Relaxed structures from a DFT study of an N vacancy near the interface of Si3N4 on the polar faces of GaN

They can include metastable forms and reference structures, such as a clean host or a free molecule. Learned potentials proposed many of the starting structures, and made any amorphous part.

A reaction's end (Ga75H22N145Si50, charge +2), relaxed in r2SCAN:
292
Lattice="11.4786 0 0 -0.4415 11.4701 0 -0.2932 -0.2245 23.9293" pbc="T T T"
H 7.221 10.318 0.037
N 10.166 1.203 0.437
N 0.073 6.576 0.505
N 9.16 4.38 0.651
N 5.913 5.05 0.71
N 3.287 5.67 0.669
N 1.693 0.388 0.839
N 6.978 1.973 0.757
N 3.798 2.657 0.838
N 0.78 3.561 0.832
N 2.209 8.817 0.797
N 10.543 9.597 0.764
N 4.298 11.086 0.811
N 8.288 7.348 0.886
N 5.274 8.096 0.972
N 7.42 10.417 1.02
Ga 8.727 2.482 1.248
Ga 7.756 5.545 1.319
Ga 1.832 6.989 1.256
Ga 10.132 7.804 1.326
Ga 9.246 10.95 1.318
Ga 0.407 1.64 1.357
Ga 5.678 3.179 1.371
Ga 10.928 4.844 1.411
Ga 0.842 10.135 1.379
Ga 6.528 0.286 1.464
Ga 3.36 0.853 1.506
Ga 2.58 4.015 1.486
Ga 3.923 9.353 1.535
Ga 7.031 8.633 1.582
Ga 4.83 6.366 1.691
N 8.79 2.489 3.249
N 1.739 7.036 3.241
N 0.361 1.724 3.323
N 5.645 3.256 3.338
N 10.96 4.813 3.318
N 7.836 5.535 3.282
N 10.112 7.821 3.28
N 0.82 10.089 3.345
N 9.228 10.924 3.288
N 6.531 0.194 3.403
N 3.466 0.94 3.428
N 2.573 4.017 3.388
N 3.912 9.363 3.436
N 4.791 6.328 3.534
N 7.008 8.61 3.475
Ga 9.185 4.267 3.945
Ga 1.673 0.424 4.001
Ga 10.09 1.227 3.987
Ga 7.007 1.993 3.963
Ga 3.905 2.728 4.035
Ga 0.791 3.492 3.993
Ga 6.121 4.998 4.045
Ga -0.038 6.583 3.973
Ga 8.349 7.304 3.991
Ga 2.126 8.832 4.007
Ga 10.529 9.625 3.969
Ga 7.465 10.43 4.017
Ga 2.996 5.79 4.062
Ga 5.245 8.127 4.128
Ga 4.346 11.161 4.082
N 10.089 1.223 5.942
N 7.001 1.989 5.923
N 0.81 3.505 5.936
N 9.207 4.277 5.897
N -0.054 6.58 5.917
N 8.342 7.333 5.931
N 2.129 8.859 5.949
N 10.525 9.641 5.92
N 1.683 0.447 5.958
N 3.897 2.745 5.972
N 6.117 5.026 5.967
N 3.011 5.799 5.981
N 5.231 8.105 6.031
N 7.454 10.417 5.958
N 4.342 11.16 6.009
Ga 6.561 0.21 6.611
Ga 3.441 0.964 6.628
Ga 0.374 1.726 6.62
Ga 8.761 2.496 6.577
Ga 5.671 3.238 6.605
Ga 2.568 4.011 6.62
Ga 10.975 4.789 6.567
Ga 7.888 5.551 6.567
Ga 4.788 6.299 6.614
Ga 1.7 7.087 6.61
Ga 10.104 7.868 6.581
Ga 7.021 8.627 6.588
Ga 3.885 9.377 6.63
Ga 0.804 10.139 6.615
Ga 9.218 10.911 6.609
N 8.757 2.505 8.527
N 5.664 3.241 8.546
N 10.99 4.798 8.519
N 7.879 5.573 8.495
N 4.788 6.295 8.55
N 1.711 7.096 8.537
N 10.108 7.905 8.529
N 7.003 8.637 8.523
N 6.546 0.203 8.564
N 3.444 0.972 8.575
N 0.386 1.733 8.584
N 2.574 4.02 8.563
N 3.885 9.368 8.559
N 0.814 10.149 8.579
N 9.213 10.914 8.564
Ga 9.205 4.308 9.121
Ga -0.061 6.606 9.134
Ga 8.337 7.361 9.121
Ga 5.236 8.096 9.136
Ga 10.085 1.234 9.188
Ga 6.994 1.985 9.193
Ga 3.895 2.752 9.223
Ga 0.824 3.518 9.235
Ga 6.13 5.022 9.156
Ga 3.009 5.807 9.195
Ga 2.128 8.867 9.227
Ga 7.442 10.41 9.195
Ga 4.318 11.153 9.191
Ga 1.702 0.446 9.275
Ga 10.544 9.682 9.274
N 9.196 4.357 11.043
N 8.344 7.394 11.034
N 10.063 1.254 11.126
N 6.141 5 11.103
N 3.002 5.817 11.134
N -0.063 6.649 11.051
N 5.248 8.072 11.068
N 4.281 11.113 11.129
N 1.712 0.437 11.247
N 6.994 1.976 11.161
N 3.897 2.765 11.173
N 0.821 3.536 11.231
N 2.141 8.845 11.179
N 7.423 10.418 11.165
N 10.552 9.752 11.307
Ga 10.959 4.882 11.642
Ga 6.472 0.178 11.742
Ga 8.778 2.579 11.685
Ga 7.869 5.641 11.709
Ga 4.797 6.278 11.675
Ga 10.09 7.911 11.73
Ga 7.001 8.608 11.698
Ga 3.928 9.299 11.74
Ga 0.35 1.717 11.841
Ga 5.667 3.234 11.764
Ga 1.672 7.063 11.81
Ga 3.475 0.975 11.877
Ga 2.6 4.063 11.897
Ga 9.128 11.011 11.856
Ga 0.924 10.121 11.999
H 3.668 1.115 13.449
H 0.218 1.504 13.381
N 8.974 2.967 13.534
N 6.116 0.071 13.594
N 10.795 5.226 13.574
N 8.077 5.799 13.63
N 5.018 6.154 13.566
N 9.994 7.844 13.632
N 6.989 8.328 13.597
N 1.401 7.144 13.736
N 4.058 8.714 13.738
N 2.953 4.303 13.769
N 9.032 0.013 13.941
N 5.599 3.188 13.884
H -0.008 4.558 13.977
N 1.574 9.836 13.96
H 6.57 3.472 14.071
Si 9.155 4.595 14.061
Si 8.397 7.445 14.148
H 4.252 9.657 14.111
Si 5.497 7.654 14.177
Si 4.544 4.715 14.308
Si -0.22 6.858 14.256
H 0.473 2.652 14.405
Si 2.381 8.354 14.469
H 9.336 10.984 14.48
Si 5.684 1.418 14.626
Si 8.877 1.733 14.694
Si 6.978 11.212 14.654
N 0.574 3.395 15.104
Si 2.184 3.926 15.231
N 7.314 1.426 15.329
Si 0.911 10.611 15.259
N 1.556 0.817 15.537
N 9.215 4.327 15.724
N 10.686 10.66 15.675
N 3.414 2.772 15.83
N 10.126 1.84 15.905
N 5.692 7.696 15.893
N 8.46 7.884 15.865
N 4.741 0.599 15.997
N 4.648 4.947 16.029
N -0.399 6.799 16.012
N 6.613 10.236 15.995
Si 10.639 3.464 16.118
N 2.798 8.043 16.165
Si -0.079 0.811 16.29
Si 3.06 1.215 16.282
H 9.061 5.109 16.347
N 1.914 5.252 16.377
Si 7.034 8.619 16.451
Si 4.588 3.463 16.899
Si 9.8 7.594 16.893
Si 4.369 7.954 16.88
N 1.282 10.022 16.904
Si 5.265 10.906 16.956
H 6.719 2.474 17.126
Si 0.467 5.74 17.134
Si 3.394 5.431 17.165
Si -0.367 10.192 17.293
N 4.227 9.606 17.522
N 11.07 4.193 17.575
Si 2.501 9.164 17.606
N 6.004 2.896 17.733
H 6.758 6.164 17.849
N 2.668 1.328 17.94
N 10.301 8.911 17.944
N -0.136 0.304 18.013
N 9.389 6.442 18.085
N 4.034 6.713 18.079
N 3.525 4.007 18.156
N 7.042 8.775 18.174
N 6.74 0.166 18.281
H 2.049 0.618 18.304
H 8.909 2.017 18.294
N 0.587 6.696 18.6
Si 7.91 6.011 18.766
Si 2.8 2.7 18.937
Si 9.968 3.852 18.938
Si 7.313 10.353 18.93
N 9.598 2.159 19.035
N 8.224 4.345 18.998
Si 6.666 3.698 19.207
Si 10.328 0.661 19.391
Si 10.548 6.464 19.373
N 2.1 8.818 19.353
Si 5.811 1.083 19.462
N 8.939 10.651 19.495
Si 10.084 9.266 19.641
Si 6.495 8.075 19.73
Si 4.234 6.209 19.753
Si 1.592 7.229 19.929
N 4.06 2.155 20.034
N 1.447 2.982 19.996
N 5.389 4.773 20.003
N 10.85 4.88 20.041
N 4.49 11.21 20.111
N 2.548 5.814 20.249
N 7.497 6.806 20.253
N 9.894 7.733 20.322
N 4.885 7.825 20.298
N 6.476 2.438 20.39
N 6.615 9.69 20.365
N 2.123 0.266 20.509
Si 1.101 4.596 20.565
N -0.062 9.85 20.622
Si 1.683 9.997 20.617
Si 3.732 0.652 20.837
Si 4.995 3.351 20.908
Si 4.729 9.568 20.907
Si 1.093 1.544 21.02
N 10.946 0.92 21.081
H -0.418 10.669 21.125
N 0.694 7.309 21.545
Si 8.69 7.318 21.466
H 0.144 8.17 21.515
N 3.07 9.769 21.769
Si 7.241 10.014 21.956
N 8.347 0.212 22.184
H 7.756 4.039 22.165
N 0.782 4.766 22.287
N 8.192 8.67 22.345
N 4.159 3.638 22.396
N 9.548 5.968 22.35
N 4.063 0.885 22.491
Si 9.8 1.197 22.498
N 10.172 2.963 22.534
N 5.495 10.028 22.475
H 7.581 0.732 22.634
N 1.58 2.165 22.556
Si -0.162 6.179 22.619
H 4.603 6.213 22.561
Si 9.054 4.314 22.804
Si 0.369 3.296 23.038
Si 4.02 10.754 23.002
Si 3.271 2.261 23.07
Si 4.328 5.037 23.404
H 2.004 8.663 23.707
H 10.18 9.368 23.672
H 7.944 7.367 23.816
H 5 7.857 23.881

A reaction's end (Ga75H22N145Si50, charge +2), relaxed in r2SCAN:
292
Lattice="11.4786 0 0 -0.4415 11.4701 0 -0.2932 -0.2245 23.9293" pbc="T T T"
H 7.155 10.355 0.015
H 9.303 5.689 0.193
N 10.13 1.223 0.431
N 9.099 4.693 0.404
N 0.015 6.601 0.49
N 6.911 1.993 0.749
N 5.809 5.065 0.707
N 3.199 5.688 0.691
N 10.506 9.609 0.75
N 1.649 0.393 0.837
N 3.744 2.662 0.845
N 0.717 3.556 0.813
N 2.161 8.83 0.786
N 4.262 11.096 0.781
N 8.219 7.387 0.87
N 5.22 8.11 0.962
N 7.375 10.445 0.998
Ga 8.655 2.255 1.295
Ga 7.581 5.592 1.316
Ga 1.772 7.008 1.255
Ga 10.079 7.832 1.329
Ga 9.211 10.933 1.308
Ga 0.372 1.645 1.357
Ga 5.605 3.197 1.372
Ga 10.923 4.858 1.379
Ga 0.803 10.144 1.375
Ga 6.457 0.283 1.451
Ga 3.32 0.856 1.492
Ga 2.523 4.018 1.485
Ga 3.872 9.372 1.515
Ga 6.967 8.669 1.572
Ga 4.738 6.391 1.692
N 8.753 2.481 3.233
N 1.69 7.041 3.239
N 0.326 1.727 3.321
N 5.599 3.262 3.336
N 10.906 4.815 3.283
N 7.782 5.535 3.255
N 10.065 7.827 3.274
N 0.78 10.091 3.341
N 9.189 10.926 3.278
N 6.49 0.2 3.392
N 3.429 0.94 3.418
N 2.525 4.02 3.387
N 3.87 9.369 3.421
N 4.743 6.336 3.534
N 6.963 8.618 3.464
Ga 9.14 4.274 3.923
Ga 1.641 0.424 4.001
Ga 10.068 1.219 3.995
Ga 6.949 1.994 3.97
Ga 3.858 2.727 4.036
Ga 0.748 3.494 3.993
Ga 6.067 5.003 4.047
Ga -0.083 6.587 3.966
Ga 8.303 7.312 3.983
Ga 2.088 8.836 4.007
Ga 10.494 9.628 3.972
Ga 7.425 10.435 4.017
Ga 2.949 5.793 4.065
Ga 5.201 8.134 4.126
Ga 4.305 11.162 4.082
N 10.062 1.221 5.939
N 6.973 1.988 5.919
N 0.779 3.504 5.931
N 9.176 4.274 5.873
N -0.084 6.576 5.908
N 8.312 7.329 5.919
N 2.102 8.856 5.947
N 10.498 9.639 5.917
N 1.656 0.445 5.956
N 3.867 2.743 5.97
N 6.087 5.025 5.963
N 2.981 5.797 5.98
N 5.203 8.104 6.026
N 7.427 10.415 5.953
N 4.315 11.158 6.006
Ga 6.534 0.206 6.615
Ga 3.415 0.962 6.635
Ga 0.35 1.725 6.626
Ga 8.734 2.496 6.576
Ga 5.64 3.238 6.61
Ga 2.54 4.01 6.626
Ga 10.945 4.786 6.567
Ga 7.86 5.548 6.565
Ga 4.759 6.298 6.62
Ga 1.673 7.084 6.615
Ga 10.075 7.864 6.581
Ga 6.992 8.623 6.59
Ga 3.859 9.373 6.636
Ga 0.779 10.137 6.621
Ga 9.191 10.907 6.614
N 8.743 2.5 8.52
N 5.649 3.235 8.546
N 10.976 4.79 8.514
N 7.865 5.564 8.49
N 1.7 7.087 8.538
N 10.095 7.898 8.525
N 6.989 8.628 8.52
N 6.533 0.196 8.562
N 3.429 0.966 8.577
N 0.373 1.729 8.585
N 2.56 4.015 8.565
N 4.774 6.287 8.552
N 3.873 9.359 8.56
N 0.801 10.143 8.58
N 9.201 10.909 8.562
Ga 9.193 4.302 9.126
Ga -0.072 6.598 9.138
Ga 8.325 7.353 9.124
Ga 5.223 8.085 9.149
Ga 10.071 1.229 9.194
Ga 6.981 1.98 9.196
Ga 3.882 2.747 9.236
Ga 0.815 3.513 9.247
Ga 6.116 5.016 9.168
Ga 2.999 5.798 9.212
Ga 2.118 8.859 9.235
Ga 7.431 10.4 9.198
Ga 4.304 11.144 9.195
Ga 1.689 0.439 9.285
Ga 10.531 9.676 9.281
N 9.199 4.346 11.043
N 8.346 7.38 11.033
N 10.061 1.247 11.128
N 6.141 4.987 11.112
N -0.058 6.638 11.052
N 5.248 8.052 11.079
N 4.277 11.099 11.126
N 6.994 1.966 11.156
N 3.895 2.756 11.18
N 0.83 3.53 11.238
N 3.008 5.803 11.15
N 2.146 8.834 11.18
N 7.426 10.403 11.159
N 1.708 0.427 11.253
N 10.551 9.743 11.306
Ga 6.474 0.164 11.733
Ga 8.775 2.571 11.695
Ga 10.963 4.87 11.65
Ga 7.872 5.627 11.719
Ga 4.8 6.258 11.714
Ga 10.094 7.9 11.731
Ga 7.002 8.594 11.706
Ga 5.667 3.218 11.782
Ga 1.679 7.053 11.818
Ga 3.933 9.286 11.757
Ga 3.476 0.962 11.883
Ga 0.349 1.712 11.851
Ga 2.612 4.054 11.938
Ga 9.128 11.005 11.868
Ga 0.93 10.106 12.007
H 0.216 1.521 13.39
H 3.68 1.1 13.451
N 8.969 2.961 13.542
N 6.129 0.032 13.574
N 10.815 5.207 13.578
N 8.1 5.785 13.632
N 5.041 6.116 13.605
N 10.019 7.826 13.629
N 7.007 8.302 13.597
N 1.428 7.128 13.742
N 4.083 8.689 13.747
N 2.997 4.277 13.809
N 9.055 -0.002 13.927
N 5.618 3.143 13.879
H 0.014 4.546 13.99
N 1.604 9.818 13.951
H 6.595 3.4 14.07
Si 9.172 4.582 14.076
Si 8.421 7.43 14.148
H 4.283 9.629 14.125
Si 5.521 7.625 14.198
Si -0.193 6.842 14.257
H 0.509 2.683 14.436
Si 4.601 4.662 14.365
Si 2.412 8.337 14.485
H 9.36 10.973 14.469
Si 5.677 1.365 14.62
Si 6.995 11.185 14.633
Si 8.882 1.722 14.702
N 0.606 3.417 15.144
Si 0.953 10.621 15.24
N 7.317 1.389 15.307
Si 2.229 3.917 15.28
N 1.586 0.828 15.513
N 10.724 10.667 15.647
N 9.242 4.333 15.742
N 4.72 0.509 15.941
N 10.15 1.847 15.889
N 3.433 2.772 15.89
N 5.723 7.672 15.909
N 8.495 7.869 15.856
N -0.35 6.787 16.009
N 6.635 10.207 15.964
Si 10.66 3.469 16.147
N 4.769 4.862 16.099
N 2.841 8.041 16.184
Si -0.048 0.821 16.257
Si 3.082 1.203 16.292
H 9.089 5.126 16.351
N 2.008 5.258 16.419
Si 7.068 8.607 16.444
Si 9.84 7.586 16.879
Si 4.416 7.948 16.916
N 1.329 10.043 16.887
Si 4.625 3.378 17.008
Si 5.311 10.902 16.956
Si 0.544 5.754 17.14
H 6.531 2.117 17.187
Si 3.504 5.412 17.216
Si -0.327 10.204 17.263
N 4.276 9.6 17.541
N -0.361 4.206 17.597
Si 2.546 9.182 17.595
N 5.79 2.441 17.812
H 6.815 6.064 17.806
N 2.659 1.358 17.946
N 10.346 8.919 17.909
N -0.107 0.321 17.982
N 9.425 6.434 18.072
N 4.123 6.709 18.131
N 6.837 0.162 18.24
N 3.588 4.037 18.243
N 7.093 8.779 18.161
H 2.056 0.645 18.328
H 8.768 2.135 18.564
N 0.636 6.73 18.592
Si 7.941 5.988 18.748
Si 7.366 10.38 18.892
Si 2.801 2.729 18.951
Si 10.071 3.882 18.992
N 9.644 2.201 19.08
Si 5.862 1.344 19.257
N 8.355 4.408 19.252
N 2.138 8.847 19.335
Si 10.359 0.673 19.355
Si 10.592 6.496 19.356
N 8.992 10.663 19.469
Si 10.142 9.302 19.6
Si 6.519 8.125 19.709
Si 4.319 6.282 19.858
Si 1.636 7.265 19.924
N 5.008 -0.112 20.02
N 4.053 2.252 20.048
N 1.451 3.015 20.015
N 10.954 4.938 20.061
N 7.524 6.853 20.22
N 2.597 5.862 20.293
N 9.932 7.78 20.283
N 4.922 7.92 20.31
N 6.658 9.741 20.335
N 5.504 4.93 20.355
N 2.172 0.319 20.494
Si 7.245 4.046 20.51
N 6.468 2.512 20.608
Si 1.177 4.641 20.593
N -0.003 9.88 20.587
Si 1.738 10.054 20.576
Si 3.802 0.726 20.795
Si 4.796 9.71 20.826
Si 4.941 3.411 20.924
Si 1.113 1.56 21.012
N 10.975 0.918 21.067
H -0.375 10.684 21.102
Si 8.716 7.397 21.41
H 0.181 8.215 21.513
N 0.719 7.347 21.553
N 3.129 9.843 21.708
Si 7.264 10.069 21.924
N 8.36 0.263 22.115
H 7.543 0.847 22.327
N 0.781 4.789 22.312
N 9.547 6.024 22.254
N 8.226 8.73 22.326
Si 9.797 1.222 22.42
N 4.045 3.676 22.411
Si 8.946 4.338 22.428
N 5.533 10.125 22.441
N 4.056 0.932 22.483
N 10.112 2.984 22.474
N 1.529 2.169 22.57
Si -0.168 6.211 22.584
H 4.476 6.283 22.61
Si 0.323 3.313 23.012
Si 4.034 10.803 22.955
Si 3.224 2.278 23.066
Si 4.213 5.069 23.392
H 1.948 8.667 23.695
H 10.131 9.368 23.657
H 7.876 7.423 23.799
H 4.943 7.857 23.871

A reaction's end (Ga75H22N145Si50, charge +2), relaxed in HSE06:
292
Lattice="11.4786 0 0 -0.4415 11.4701 0 -0.2932 -0.2245 23.9293" pbc="T T T"
H 7.225 10.314 0.036
N 10.168 1.204 0.438
N 0.073 6.577 0.5
N 9.165 4.383 0.65
N 5.913 5.05 0.716
N 3.29 5.668 0.676
N 6.981 1.973 0.778
N 3.802 2.659 0.835
N 0.784 3.563 0.83
N 2.211 8.818 0.802
N 10.544 9.599 0.771
N 4.301 11.084 0.804
N 1.695 0.389 0.857
N 8.291 7.35 0.887
N 5.275 8.094 0.978
N 7.422 10.414 1.018
Ga 8.731 2.483 1.25
Ga 7.76 5.547 1.319
Ga 1.831 6.989 1.256
Ga 10.133 7.805 1.329
Ga 9.246 10.95 1.321
Ga 0.409 1.643 1.358
Ga 5.679 3.179 1.376
Ga 10.933 4.845 1.407
Ga 0.843 10.136 1.387
Ga 6.531 0.282 1.465
Ga 3.367 0.854 1.504
Ga 2.583 4.013 1.487
Ga 3.925 9.354 1.536
Ga 7.032 8.632 1.585
Ga 4.831 6.365 1.695
N 1.74 7.034 3.242
N 0.362 1.726 3.325
N 8.793 2.49 3.252
N 5.646 3.257 3.342
N 10.962 4.814 3.315
N 7.838 5.535 3.283
N 10.113 7.82 3.283
N 9.229 10.924 3.291
N 6.533 0.192 3.405
N 3.47 0.94 3.427
N 2.575 4.016 3.389
N 3.914 9.362 3.438
N 0.821 10.088 3.351
N 4.792 6.327 3.537
N 7.01 8.608 3.478
Ga 9.188 4.267 3.945
Ga 1.676 0.425 3.998
Ga 10.092 1.228 3.988
Ga 7.009 1.992 3.961
Ga 3.906 2.726 4.037
Ga 0.792 3.493 3.993
Ga 6.122 4.998 4.047
Ga -0.037 6.582 3.974
Ga 8.351 7.303 3.993
Ga 2.128 8.831 4.009
Ga 10.53 9.625 3.972
Ga 7.466 10.429 4.02
Ga 2.998 5.788 4.063
Ga 5.246 8.126 4.129
Ga 4.348 11.16 4.084
N 10.09 1.222 5.943
N 7.003 1.987 5.923
N 0.811 3.505 5.936
N 9.209 4.277 5.898
N -0.053 6.579 5.919
N 8.343 7.332 5.933
N 10.526 9.639 5.922
N 1.685 0.447 5.957
N 3.898 2.744 5.974
N 6.119 5.025 5.969
N 3.011 5.798 5.981
N 5.232 8.104 6.033
N 2.131 8.857 5.95
N 7.455 10.415 5.961
N 4.343 11.159 6.011
Ga 6.562 0.209 6.611
Ga 3.443 0.962 6.629
Ga 0.376 1.725 6.619
Ga 8.761 2.495 6.576
Ga 5.672 3.237 6.605
Ga 2.569 4.01 6.62
Ga 10.976 4.788 6.568
Ga 7.89 5.55 6.568
Ga 4.789 6.298 6.615
Ga 1.701 7.085 6.612
Ga 10.104 7.867 6.583
Ga 7.021 8.626 6.59
Ga 3.886 9.375 6.631
Ga 0.806 10.139 6.614
Ga 9.219 10.909 6.61
N 8.757 2.504 8.527
N 5.665 3.239 8.546
N 10.99 4.796 8.52
N 7.88 5.571 8.497
N 1.711 7.094 8.538
N 10.107 7.903 8.531
N 7.003 8.635 8.525
N 6.547 0.201 8.565
N 3.445 0.969 8.576
N 0.386 1.732 8.583
N 2.574 4.019 8.563
N 4.788 6.293 8.551
N 3.886 9.366 8.561
N 0.814 10.147 8.578
N 9.213 10.912 8.566
Ga 9.205 4.306 9.121
Ga -0.061 6.604 9.135
Ga 8.337 7.359 9.122
Ga 5.236 8.092 9.137
Ga 10.085 1.233 9.185
Ga 6.994 1.984 9.192
Ga 3.896 2.751 9.221
Ga 0.825 3.517 9.233
Ga 6.129 5.021 9.156
Ga 3.01 5.805 9.197
Ga 2.128 8.865 9.226
Ga 7.442 10.408 9.197
Ga 4.32 11.15 9.191
Ga 1.703 0.444 9.272
Ga 10.544 9.679 9.274
N 9.197 4.354 11.044
N 8.342 7.391 11.035
N 10.062 1.252 11.124
N 6.141 4.997 11.103
N 3.002 5.816 11.136
N -0.065 6.646 11.053
N 5.248 8.066 11.071
N 4.284 11.107 11.13
N 1.712 0.433 11.243
N 6.993 1.975 11.161
N 3.897 2.764 11.172
N 0.823 3.537 11.227
N 2.14 8.843 11.178
N 7.422 10.414 11.168
N 10.55 9.749 11.308
Ga 10.959 4.879 11.641
Ga 6.473 0.177 11.745
Ga 8.778 2.576 11.685
Ga 7.869 5.637 11.709
Ga 4.797 6.273 11.679
Ga 10.087 7.908 11.732
Ga 7 8.603 11.701
Ga 3.926 9.293 11.738
Ga 0.352 1.716 11.833
Ga 5.666 3.232 11.763
Ga 1.67 7.062 11.81
Ga 9.129 11.011 11.85
Ga 3.477 0.971 11.87
Ga 2.602 4.062 11.896
Ga 0.923 10.119 11.995
H 3.67 1.114 13.449
H 0.219 1.503 13.379
N 8.974 2.966 13.533
N 6.12 0.083 13.598
N 10.798 5.221 13.574
N 8.08 5.791 13.629
N 5.02 6.141 13.571
N 9.987 7.835 13.632
N 6.984 8.315 13.599
N 1.393 7.149 13.735
N 4.053 8.704 13.737
N 2.953 4.3 13.772
N 9.029 0.021 13.949
N 5.596 3.183 13.89
H -0.009 4.555 13.982
N 1.571 9.836 13.96
H 6.564 3.469 14.076
Si 9.16 4.592 14.056
Si 8.392 7.435 14.15
H 4.251 9.642 14.112
Si 5.493 7.644 14.177
Si 4.542 4.704 14.315
Si -0.227 6.854 14.255
H 0.481 2.648 14.417
Si 2.376 8.355 14.468
H 9.332 10.996 14.487
Si 5.683 1.424 14.631
Si 8.878 1.739 14.699
Si 6.976 11.225 14.661
N 0.58 3.393 15.11
Si 2.187 3.931 15.237
N 7.314 1.432 15.335
Si 0.913 10.61 15.26
N 1.558 0.816 15.542
N 9.22 4.324 15.718
N 10.689 10.665 15.673
N 3.413 2.776 15.833
N 10.132 1.843 15.905
N 5.688 7.695 15.892
N 8.454 7.878 15.865
N 4.741 0.609 15.997
N 4.643 4.94 16.037
N -0.407 6.795 16.009
N 6.609 10.239 15.994
Si 10.642 3.466 16.115
N 2.795 8.045 16.164
Si -0.074 0.811 16.29
Si 3.061 1.219 16.283
H 9.067 5.104 16.342
N 1.908 5.254 16.382
Si 7.029 8.621 16.445
Si 4.578 3.46 16.91
Si 9.795 7.59 16.891
Si 4.367 7.958 16.877
N 1.279 10.02 16.902
Si 5.264 10.91 16.954
H 6.694 2.45 17.149
Si 0.456 5.741 17.133
Si 3.388 5.433 17.168
Si -0.37 10.193 17.29
N 4.222 9.608 17.511
N 11.064 4.201 17.573
Si 2.499 9.162 17.599
N 5.982 2.871 17.759
N 2.664 1.336 17.939
H 6.752 6.177 17.857
N 10.296 8.911 17.936
N -0.138 0.303 18.01
N 9.389 6.439 18.087
N 4.027 6.718 18.076
N 3.518 4.011 18.163
N 7.035 8.783 18.169
N 6.725 0.172 18.277
H 2.044 0.625 18.3
H 8.922 2.023 18.289
N 0.582 6.699 18.595
Si 7.908 6.016 18.768
Si 2.799 2.701 18.941
Si 9.966 3.861 18.933
Si 7.303 10.362 18.922
N 9.607 2.167 19.029
N 8.217 4.348 18.992
Si 6.66 3.705 19.214
N 2.101 8.818 19.345
Si 10.329 0.665 19.389
Si 5.785 1.111 19.444
Si 10.548 6.47 19.374
N 8.934 10.657 19.485
Si 10.078 9.273 19.629
Si 4.23 6.215 19.747
Si 6.493 8.08 19.724
Si 1.588 7.231 19.919
N 4.069 2.147 20.025
N 1.452 2.988 20.002
N 5.382 4.778 20.002
N 10.851 4.885 20.038
N 4.492 11.218 20.102
N 2.543 5.819 20.243
N 7.496 6.812 20.251
N 9.888 7.742 20.317
N 4.885 7.832 20.289
N 6.468 2.448 20.394
N 6.612 9.695 20.358
N 2.119 0.271 20.505
Si 1.101 4.605 20.563
N -0.061 9.856 20.601
Si 1.683 10 20.602
Si 3.73 0.643 20.838
Si 4.99 3.352 20.906
Si 4.733 9.582 20.893
Si 1.093 1.549 21.019
N 10.947 0.922 21.082
H -0.415 10.673 21.105
N 0.683 7.306 21.525
Si 8.686 7.324 21.461
H 0.126 8.16 21.483
N 3.074 9.788 21.752
Si 7.242 10.017 21.948
N 8.356 0.208 22.19
H 7.768 4.033 22.164
N 0.779 4.768 22.284
N 9.547 5.972 22.346
N 8.184 8.67 22.342
N 4.159 3.637 22.396
N 4.061 0.888 22.49
Si 9.806 1.196 22.503
N 10.177 2.961 22.539
N 5.497 10.035 22.464
H 7.587 0.732 22.624
N 1.581 2.167 22.556
Si -0.168 6.179 22.61
H 4.602 6.207 22.571
Si 9.062 4.315 22.805
Si 0.371 3.298 23.037
Si 4.024 10.758 22.993
Si 3.272 2.263 23.068
Si 4.327 5.03 23.412
H 2.002 8.667 23.715
H 10.183 9.369 23.682
H 7.949 7.37 23.819
H 5.001 7.851 23.89
